Relaxed structures: Fm-3m PaAs(100) on Cmcm SnSe(010)

1 cell of PaAs(100) on 1 of SnSe(010), with [01-1] along [001]; the film is strained by +4.3% and +3.7% in the plane and −1.1% along its normal. The learned potential PET-MAD placed the film on the substrate, for up to three pairs of terminations. DFT then relaxed up to 6 Å on each side of the interface, with the rest of the substrate held and the rest of the film rigid, and the same atoms of each slab alone.

The interface (4 As, 4 Pa, 8 Se and 8 Sn atoms), relaxed in r2SCAN+rVV10:
24
Lattice="4.2284 0 0 0 4.2553 0 0 0 46.08" pbc="T T F"
Sn 0.921 4.089 6.769
Se 3.192 2.057 7.015
Se 1.073 4.179 9.469
Sn 3.019 1.94 9.717
Sn 1.057 2.128 12.705
Se 3.171 0 12.952
Se 1.057 2.128 15.411
Sn 3.171 0 15.658
Sn 1.057 0 18.574
Se 3.171 2.128 18.82
Se 1.057 0 21.28
Sn 3.171 2.128 21.526
Sn 1.016 1.322 24.536
Se 3.132 3.809 24.649
Se 1.007 1.567 27.619
Sn 3.121 3.681 27.625
As 3.119 3.7 30.449
Pa 1.005 1.572 30.582
As 1.001 1.564 33.422
Pa 3.115 3.691 33.381
As 3.11 3.68 36.211
Pa 1.002 1.552 36.284
Pa 3.121 3.57 38.923
As 1.001 1.42 39.229

The strained slab of Fm-3m PaAs(100) alone (4 As and 4 Pa atoms), relaxed in r2SCAN+rVV10:
8
Lattice="4.2284 0 0 0 4.2553 0 0 0 22.4" pbc="T T F"
As 3.072 3.71 6.733
Pa 0.959 1.584 7.059
Pa 3.074 3.72 9.725
As 0.96 1.593 9.823
As 3.071 3.718 12.582
Pa 0.963 1.59 12.655
Pa 3.082 3.608 15.294
As 0.962 1.458 15.601
